Relaxed structures from a DFT study of one added water molecule (whole or as two hydroxyls) in amorphous In-Ga-Zn oxide (In:Ga:Zn = 2:1:3)

They can include metastable forms and reference structures, such as a clean host or a free molecule. Learned potentials proposed many of the starting structures, and made any amorphous part.

A periodic cell (Ga12H2In24O91Zn36), relaxed in r2SCAN:
165
Lattice="12.6884 0 0 0 12.6884 0 0 0 12.6884" pbc="T T T"
O 4.311 5.506 0.049
Ga 6.142 5.973 0.106
Zn 8.851 10.228 0.173
O 1.463 1.776 0.354
O 12.225 12.243 0.542
O 6.961 0.333 0.647
In 6.013 2.381 0.579
Ga 1.182 3.584 0.578
O 2.135 9.489 0.69
O 4.129 12.013 0.666
O 12.059 3.827 0.775
O 5.614 7.855 0.839
O 12.039 9.632 0.807
Zn 8.301 4.19 0.985
Zn 11.024 5.459 1.04
O 8.765 8.367 1.055
Zn 3.875 8.441 1.3
In 0.578 8.016 1.387
O 9.52 11.583 1.409
In 8.807 0.968 1.525
In 5.968 11.319 1.585
O 4.32 2.521 1.718
Ga 3.447 5.529 1.67
O 7.127 5.823 1.716
O 10.861 1.492 1.802
Ga 11.275 11.089 1.787
Zn 2.867 10.945 1.895
In 0.408 0.843 2.003
Zn 3.757 0.765 2.018
O 2.122 4.316 1.957
O 2.562 7.132 2.002
Zn 7.061 8.434 2.04
O 7.433 2.639 2.117
O 11.637 6.875 2.137
O 9.717 4.461 2.233
Zn 10.146 8.199 2.366
O 4.355 9.872 2.54
O 2.209 12.57 2.798
O 7.206 10.221 2.85
In 11.065 3.131 3.051
O 4.567 5.251 3.148
O 5.323 0.029 3.192
O 10.628 9.911 3.204
Ga 6.296 5.883 3.342
O 12.202 11.995 3.293
O 0.324 2.451 3.413
Zn 6.642 1.5 3.461
Zn 4.227 3.321 3.465
O 8.305 0.46 3.622
O 0.574 8.345 3.607
Zn 1.377 4.07 3.738
Zn 9.182 5.344 3.83
In 8.878 11.092 3.765
O 6.473 7.682 3.939
Zn 2.214 7.271 4.035
O 9.668 7.239 4.076
Zn 4.921 8.918 4.139
In 11.837 6.8 4.384
In 12.518 10.143 4.373
O 11.038 4.79 4.479
O 7.438 5.215 4.639
O 1.088 5.765 4.554
O 5.591 2.57 4.693
Zn 11.586 0.543 4.791
O 2.687 3.006 4.841
Zn 2.106 12.439 4.808
O 10.528 2.226 5.014
O 1.7 10.602 5.145
O 3.652 7.716 5.221
In 5.288 12.103 5.162
In 8.13 7.909 5.319
O 10.09 12.157 5.415
Zn 8.852 1.057 5.481
O 8.438 9.935 5.521
O 4.707 10.194 5.571
Zn 6.859 3.747 5.695
O 0.577 0.675 5.847
O 11.42 9.337 5.942
O 3.605 0.352 5.972
Ga 1.309 2.37 6.016
Ga 11.082 3.729 5.993
In 4.238 2.474 6.312
O 6.948 12.493 6.342
O 11.917 6.693 6.514
O 7.935 2.404 6.615
O 0.125 3.63 6.637
Zn 0.856 5.657 6.556
In 2.88 9.639 6.555
Zn 10.128 10.588 6.562
H 5.621 9.677 6.673
O 5.184 4.379 6.77
In 4.197 6.529 6.869
Zn 7.574 10.825 7.101
O 8.545 7.281 7.212
O 1.378 8.236 7.283
O 10.16 4.489 7.355
O 2.506 5.473 7.448
O 2.463 2.289 7.488
Ga 12.381 8.93 7.45
O 6.221 9.515 7.466
Zn 12.477 12.641 7.609
Zn 6.865 1.111 7.823
O 0.059 10.72 7.93
In 10.407 6.534 7.956
O 5.016 1.597 8.123
Zn 8.732 3.454 8.056
O 3.804 8.296 8.099
O 11.053 1.123 8.219
O 9.199 11.05 8.208
In 3.2 0.341 8.292
O 3.154 10.927 8.334
O 5.696 6.408 8.383
Zn 2.43 3.927 8.571
Ga 5.614 4.599 8.595
Ga 2.206 7.842 8.925
O 11.476 8.164 8.867
O 1.151 0.143 9.048
Zn 9.576 0.162 9.033
In 7.394 7.368 9.003
O 7.152 3.867 9.125
In 5.013 9.901 9.175
In 11.707 2.775 9.354
O 7.874 0.958 9.466
Ga 1.089 10.97 9.507
O 4.154 4.113 9.68
O 1.139 2.99 9.798
O 9.712 3.265 9.822
O 9.212 6.542 9.756
O 11.932 5.013 9.902
O 7.164 9.221 9.901
Zn 8.901 10.143 9.909
Zn 4.766 2.247 10.014
O 2.088 6.41 10.051
O 1.401 9.124 10.051
O 5.396 11.727 10.172
O 3.323 1.063 10.407
H 1.196 3.598 10.589
Zn 10.102 4.992 10.592
O 12.21 10.89 10.736
In 7.875 2.799 10.812
In 11.837 8.833 10.828
Ga 0.519 5.87 10.921
O 4.378 8.943 10.922
In 1.322 1.045 11.019
O 9.236 11.874 10.991
O 11.867 1.452 11.116
Zn 3.385 5.293 11.074
In 7.091 12.381 11.223
O 6.067 1.723 11.288
O 9.802 9.119 11.325
O 2.053 11.499 11.266
O 6.9 6.934 11.379
Zn 3.984 12.182 11.433
Zn 2.728 9.524 11.493
Zn 11.067 12.327 11.487
O 1.603 4.582 11.778
Zn 6.129 8.832 11.752
In 8.891 7.319 11.876
O 12.61 7.235 12.008
O 6.829 4.163 12.313
O 9.664 5.485 12.381
O 9.068 2.328 12.507
O 6.937 10.479 12.479
Zn 0.643 10.828 12.507
Zn 10.999 2.377 12.636

A periodic cell (Ga12H2In24O91Zn36), relaxed in HSE06:
165
Lattice="12.6884 0 0 0 12.6884 0 0 0 12.6884" pbc="T T T"
O 4.317 5.514 0.047
Ga 6.147 5.972 0.101
Zn 8.845 10.216 0.197
O 1.457 1.776 0.357
O 6.966 0.326 0.646
In 6.026 2.38 0.574
Ga 1.186 3.582 0.575
O 12.238 12.238 0.573
O 2.13 9.482 0.687
O 4.148 11.992 0.673
O 12.07 3.832 0.773
O 5.616 7.853 0.827
O 12.038 9.63 0.874
Zn 8.3 4.186 0.985
Zn 11.018 5.457 1.026
O 8.78 8.356 1.047
Zn 3.878 8.429 1.303
In 0.581 8.017 1.395
O 9.541 11.596 1.387
In 8.806 0.967 1.52
In 5.984 11.313 1.579
O 4.357 2.49 1.732
Ga 3.451 5.527 1.663
O 7.125 5.824 1.708
O 10.851 1.492 1.816
Ga 11.278 11.101 1.818
O 2.146 4.301 1.947
Zn 2.892 10.931 1.897
Zn 3.78 0.738 2.029
In 0.421 0.838 2.011
O 2.558 7.124 1.997
Zn 7.068 8.428 2.022
O 7.436 2.623 2.105
O 11.648 6.872 2.128
O 9.726 4.451 2.22
Zn 10.172 8.219 2.357
O 4.366 9.848 2.543
O 7.238 10.223 2.816
O 2.212 12.557 2.795
In 11.063 3.127 3.051
O 4.578 5.252 3.131
O 10.61 9.932 3.229
O 5.335 12.683 3.205
Ga 6.302 5.883 3.334
O 12.217 11.989 3.314
Zn 6.632 1.486 3.447
O 0.317 2.448 3.391
Zn 4.239 3.326 3.462
O 8.309 0.46 3.613
O 0.564 8.341 3.611
Zn 1.388 4.057 3.723
Zn 9.183 5.348 3.814
In 8.869 11.108 3.772
O 6.491 7.679 3.933
Zn 2.211 7.264 4.039
O 9.677 7.241 4.063
Zn 4.922 8.9 4.151
In 11.845 6.777 4.361
In 12.515 10.129 4.381
O 11.036 4.786 4.459
O 1.086 5.756 4.536
O 7.436 5.188 4.61
O 5.582 2.551 4.696
Zn 11.58 0.549 4.791
O 2.683 3 4.842
Zn 2.085 12.424 4.811
O 10.533 2.241 5.01
O 3.657 7.691 5.229
O 1.681 10.593 5.178
In 5.265 12.099 5.177
In 8.15 7.937 5.282
O 10.079 12.175 5.417
Zn 8.856 1.08 5.468
O 8.428 9.951 5.51
O 4.704 10.189 5.564
Zn 6.839 3.743 5.689
O 0.567 0.684 5.855
O 3.592 0.357 5.958
Ga 1.309 2.37 6.015
Ga 11.078 3.748 5.987
O 11.427 9.372 5.965
In 4.229 2.46 6.306
O 6.913 12.498 6.344
Zn 0.847 5.639 6.536
O 11.912 6.693 6.48
O 7.936 2.411 6.614
O 0.127 3.642 6.593
In 2.895 9.647 6.566
Zn 10.117 10.61 6.559
H 5.612 9.693 6.685
O 5.162 4.36 6.771
In 4.173 6.529 6.89
Zn 7.565 10.841 7.092
O 8.529 7.314 7.174
O 10.132 4.526 7.318
O 1.379 8.271 7.294
O 2.458 2.281 7.485
O 2.487 5.481 7.464
Ga 12.39 8.966 7.463
O 6.206 9.544 7.474
Zn 12.492 12.672 7.628
Zn 6.859 1.127 7.821
In 10.381 6.57 7.891
O 0.021 10.743 7.981
O 4.999 1.591 8.117
Zn 8.739 3.464 8.055
O 3.798 8.29 8.105
O 9.184 11.052 8.208
In 3.199 0.341 8.3
O 11.064 1.134 8.267
O 5.715 6.394 8.345
O 3.236 10.948 8.287
Zn 2.433 3.914 8.57
Ga 5.613 4.59 8.583
O 11.487 8.148 8.85
Ga 2.2 7.857 8.93
Zn 9.566 0.157 9.041
In 7.39 7.378 8.968
O 1.166 0.13 9.072
O 7.14 3.849 9.122
In 5.013 9.928 9.174
In 11.696 2.752 9.435
O 7.868 0.968 9.469
Ga 1.017 10.983 9.566
O 4.158 4.113 9.674
O 9.206 6.562 9.705
O 1.137 2.971 9.816
O 9.707 3.284 9.823
O 11.955 4.971 9.949
O 7.163 9.203 9.885
Zn 8.887 10.145 9.915
Zn 4.771 2.237 10.013
O 1.394 9.145 10.044
O 2.088 6.436 10.068
O 5.418 11.725 10.2
O 3.325 1.055 10.41
H 1.2 3.587 10.592
Zn 10.104 5.032 10.553
In 7.878 2.799 10.808
In 11.817 8.802 10.806
O 12.184 10.855 10.788
Ga 0.531 5.867 10.934
O 4.374 8.981 10.912
In 1.337 1.042 11.037
O 9.23 11.879 10.982
Zn 3.389 5.292 11.069
O 11.877 1.43 11.153
In 7.1 12.389 11.232
O 6.076 1.729 11.295
O 9.802 9.101 11.314
O 2.03 11.508 11.286
O 6.903 6.93 11.378
Zn 3.986 12.178 11.438
Zn 2.714 9.527 11.487
Zn 11.054 12.312 11.537
Zn 6.123 8.832 11.736
O 1.616 4.579 11.779
In 8.877 7.323 11.863
O 12.62 7.248 11.999
O 6.833 4.158 12.315
O 9.674 5.512 12.354
O 9.067 2.315 12.497
O 6.943 10.475 12.477
Zn 0.63 10.804 12.54
Zn 10.999 2.379 12.662

A periodic cell (Ga12H2In24O91Zn36), relaxed in r2SCAN:
165
Lattice="12.6884 0 0 0 12.6884 0 0 0 12.6884" pbc="T T T"
O 4.334 5.664 0.041
Ga 6.165 6.014 0.057
Zn 8.874 10.318 0.108
O 1.362 1.821 0.251
In 6.032 2.37 0.5
H 3.683 2.85 0.537
O 12.197 12.233 0.514
Ga 1.143 3.634 0.553
O 6.95 0.287 0.651
O 2.179 9.424 0.714
O 4.142 11.965 0.696
O 12.019 3.828 0.781
O 12.071 9.641 0.803
Zn 8.296 4.179 0.946
O 5.628 7.882 0.925
Zn 11.009 5.476 1.008
O 8.818 8.437 1.003
In 0.6 7.989 1.341
Zn 3.875 8.406 1.436
In 8.801 0.958 1.519
O 9.495 11.569 1.514
Ga 3.452 5.519 1.64
In 5.987 11.272 1.603
O 10.852 1.478 1.747
O 7.173 5.869 1.664
Ga 11.275 11.085 1.788
In 0.429 0.835 1.934
O 4.446 2.382 1.869
O 2.241 4.184 1.942
Zn 2.864 10.895 1.902
O 2.546 7.083 2.028
O 7.415 2.624 2.072
O 11.659 6.869 2.1
Zn 7.149 8.402 2.057
Zn 3.843 0.643 2.167
O 9.711 4.453 2.192
Zn 10.199 8.22 2.318
O 4.358 9.863 2.644
O 2.203 12.538 2.782
O 7.217 10.182 2.886
In 11.097 3.134 2.962
O 4.609 5.239 3.108
O 10.653 9.897 3.22
O 0.341 2.432 3.343
Ga 6.335 5.865 3.299
O 12.24 11.983 3.262
O 5.37 12.605 3.285
Zn 6.607 1.477 3.42
Zn 4.245 3.346 3.517
O 8.275 0.457 3.638
O 0.589 8.32 3.591
Zn 1.415 4.022 3.708
Zn 9.205 5.323 3.793
In 8.885 11.081 3.777
O 6.54 7.645 3.946
O 9.709 7.22 4.01
Zn 2.229 7.254 4.033
Zn 5.045 8.944 4.233
In 12.58 10.133 4.34
O 11.047 4.772 4.441
In 11.863 6.782 4.354
O 1.104 5.726 4.497
O 7.466 5.154 4.586
Zn 11.638 0.531 4.744
O 5.618 2.53 4.707
O 2.717 2.972 4.843
Zn 2.155 12.422 4.797
O 10.571 2.207 4.935
O 1.795 10.564 5.095
O 3.683 7.708 5.193
In 8.217 7.848 5.297
In 5.355 11.986 5.263
Zn 8.921 1.081 5.418
O 10.111 12.147 5.359
O 8.408 9.882 5.611
Zn 6.891 3.703 5.668
O 0.633 0.664 5.808
O 4.951 10.066 5.823
Ga 11.137 3.687 5.923
O 11.471 9.361 5.915
O 3.654 0.303 5.976
Ga 1.371 2.35 6.042
In 4.275 2.444 6.327
Zn 0.898 5.645 6.502
O 11.944 6.646 6.484
In 2.967 9.588 6.506
Zn 10.134 10.581 6.505
O 6.958 12.279 6.531
O 7.971 2.341 6.604
O 0.169 3.614 6.59
O 5.239 4.343 6.739
In 4.236 6.49 6.814
O 8.63 7.122 7.155
O 1.409 8.222 7.244
O 2.564 5.409 7.334
Zn 7.505 10.576 7.264
O 10.332 4.352 7.42
Ga 12.435 8.979 7.423
O 2.518 2.279 7.512
Zn 12.554 12.661 7.581
Zn 6.911 1.027 7.834
O 0.14 10.751 7.906
O 11.151 1.25 8.001
Zn 8.738 3.485 8.005
In 10.53 6.485 8.019
O 5.062 1.518 8.118
O 3.846 8.276 8.072
O 9.346 11.155 8.183
In 3.218 0.333 8.292
O 5.738 6.39 8.319
O 3.161 10.919 8.302
Zn 2.351 3.989 8.63
Ga 5.623 4.586 8.568
Zn 9.64 0.373 8.678
O 6.889 9.397 8.689
O 11.413 8.282 8.791
In 7.433 7.369 8.904
Ga 2.229 7.772 8.88
O 1.189 0.144 9.056
In 11.712 3.015 9.08
O 7.163 3.824 9.078
In 4.882 9.919 9.153
O 7.995 0.89 9.452
Ga 1.109 10.965 9.527
O 4.181 4.065 9.623
O 0.978 3.179 9.712
O 11.832 5.295 9.747
O 9.175 6.573 9.747
O 9.738 3.304 9.797
O 2.112 6.285 9.919
Zn 9.484 10.37 9.856
Zn 4.84 2.209 9.958
O 1.394 9.051 9.998
O 5.346 11.707 10.205
O 3.293 1.109 10.476
Zn 10.085 5.013 10.603
O 12.157 10.871 10.674
In 1.201 1.389 10.812
In 7.933 2.778 10.766
Ga 0.551 5.831 10.84
In 11.906 8.775 10.78
O 4.36 8.891 10.883
O 11.755 1.482 10.994
O 6.169 1.671 11.218
Zn 3.379 5.038 11.155
O 9.823 9.104 11.206
O 2.083 11.331 11.228
In 7.096 12.335 11.203
O 6.881 7.137 11.323
O 9.219 11.771 11.267
Zn 2.689 9.406 11.502
Zn 3.893 12.155 11.461
Zn 11.078 12.39 11.455
H 3.468 2.211 11.786
In 8.896 7.364 11.855
Zn 5.949 8.852 11.911
O 1.595 4.846 11.983
O 12.637 7.227 11.961
O 3.807 3.016 12.242
O 6.829 4.212 12.252
O 9.639 5.524 12.364
O 6.916 10.427 12.424
O 9.046 2.358 12.504
Zn 0.628 10.852 12.459
Zn 10.993 2.371 12.567

A periodic cell (Ga12H2In24O91Zn36), relaxed in HSE06:
165
Lattice="12.6884 0 0 0 12.6884 0 0 0 12.6884" pbc="T T T"
O 4.342 5.66 0.038
Ga 6.171 6.01 0.051
Zn 8.866 10.319 0.129
O 1.363 1.817 0.268
In 6.042 2.374 0.493
H 3.693 2.824 0.541
O 12.212 12.233 0.542
Ga 1.154 3.63 0.556
O 6.956 0.283 0.653
O 2.166 9.42 0.712
O 4.16 11.944 0.708
O 12.035 3.83 0.793
Zn 8.296 4.177 0.942
O 5.627 7.874 0.915
O 12.068 9.644 0.868
Zn 11.002 5.472 0.992
O 8.832 8.434 0.987
In 0.601 7.991 1.345
Zn 3.875 8.396 1.432
In 8.797 0.964 1.517
O 9.511 11.587 1.51
Ga 3.457 5.516 1.631
In 6 11.271 1.605
O 7.173 5.869 1.653
O 10.839 1.48 1.766
Ga 11.279 11.101 1.82
In 0.444 0.829 1.95
O 4.473 2.358 1.872
O 2.259 4.175 1.938
Zn 2.886 10.881 1.91
O 2.545 7.075 2.019
Zn 7.153 8.401 2.034
O 7.417 2.613 2.056
O 11.667 6.87 2.083
Zn 3.861 0.622 2.173
O 9.72 4.446 2.177
Zn 10.224 8.245 2.303
O 4.364 9.836 2.644
O 2.208 12.529 2.783
O 7.247 10.186 2.852
In 11.098 3.135 2.965
O 4.62 5.237 3.09
O 10.637 9.918 3.244
O 0.335 2.425 3.332
Ga 6.343 5.862 3.287
O 12.254 11.979 3.283
O 5.378 12.576 3.3
Zn 6.588 1.471 3.402
Zn 4.248 3.347 3.508
O 8.27 0.467 3.627
O 0.582 8.318 3.589
Zn 1.421 4.012 3.698
Zn 9.21 5.328 3.778
In 8.878 11.106 3.771
O 6.554 7.641 3.932
Zn 2.228 7.246 4.03
O 9.717 7.226 3.992
Zn 5.034 8.913 4.237
In 11.872 6.763 4.323
In 12.579 10.121 4.343
O 11.056 4.772 4.413
O 1.105 5.721 4.483
O 7.465 5.126 4.554
Zn 11.634 0.545 4.748
O 5.603 2.518 4.706
O 2.709 2.97 4.846
Zn 2.135 12.411 4.805
O 10.576 2.233 4.94
O 1.775 10.556 5.125
O 3.683 7.678 5.207
In 8.232 7.895 5.245
In 5.331 11.98 5.276
Zn 8.927 1.119 5.392
O 10.098 12.176 5.354
O 8.4 9.913 5.588
Zn 6.867 3.701 5.66
O 0.623 0.674 5.822
O 4.929 10.06 5.796
Ga 11.125 3.724 5.927
O 11.482 9.406 5.936
O 3.644 0.306 5.967
Ga 1.36 2.358 6.042
In 4.262 2.43 6.319
O 11.94 6.663 6.442
Zn 0.885 5.63 6.485
In 2.977 9.591 6.515
Zn 10.12 10.609 6.488
O 7.957 2.339 6.599
O 0.162 3.632 6.557
O 6.903 12.266 6.557
O 5.213 4.324 6.742
In 4.208 6.485 6.84
O 8.607 7.203 7.108
O 10.229 4.454 7.327
O 1.414 8.254 7.254
Zn 7.503 10.577 7.262
O 2.537 5.428 7.37
Ga 12.446 9.008 7.431
O 2.51 2.268 7.502
Zn 12.577 12.686 7.604
Zn 6.897 1.034 7.835
In 10.485 6.525 7.928
Zn 8.736 3.489 7.993
O 0.115 10.768 7.957
O 11.162 1.256 8.063
O 5.041 1.519 8.118
O 3.844 8.272 8.084
O 9.338 11.146 8.185
In 3.22 0.333 8.296
O 5.749 6.369 8.29
O 3.228 10.937 8.267
Zn 2.353 3.962 8.63
Ga 5.62 4.571 8.561
Zn 9.629 0.359 8.675
O 6.869 9.391 8.68
O 11.438 8.246 8.772
In 7.421 7.379 8.856
Ga 2.223 7.782 8.883
O 1.21 0.134 9.086
O 7.151 3.802 9.078
In 11.723 2.937 9.238
In 4.885 9.93 9.159
O 7.992 0.893 9.454
O 4.182 4.066 9.625
Ga 1.064 10.974 9.577
O 1.009 3.123 9.735
O 9.161 6.6 9.684
O 9.733 3.321 9.775
O 11.864 5.229 9.783
Zn 9.473 10.376 9.869
Zn 4.846 2.205 9.966
O 2.112 6.32 9.951
O 1.387 9.067 9.995
O 5.37 11.697 10.229
O 3.312 1.094 10.494
Zn 10.079 5.06 10.543
In 11.898 8.75 10.748
O 12.144 10.846 10.718
In 7.942 2.773 10.758
In 1.238 1.361 10.851
Ga 0.556 5.831 10.855
O 4.361 8.926 10.887
O 11.778 1.473 11.034
Zn 3.378 5.061 11.148
O 6.186 1.675 11.226
O 9.835 9.081 11.185
In 7.1 12.341 11.218
O 6.888 7.132 11.325
O 2.068 11.336 11.25
O 9.215 11.769 11.269
Zn 2.676 9.402 11.497
Zn 3.904 12.133 11.468
Zn 11.078 12.377 11.504
H 3.492 2.196 11.788
In 8.888 7.37 11.838
Zn 5.952 8.847 11.908
O 1.602 4.842 11.988
O 12.649 7.247 11.954
O 3.815 2.996 12.255
O 6.836 4.207 12.251
O 9.655 5.549 12.325
O 6.918 10.426 12.431
O 9.052 2.345 12.488
Zn 0.618 10.825 12.493
Zn 10.997 2.375 12.605
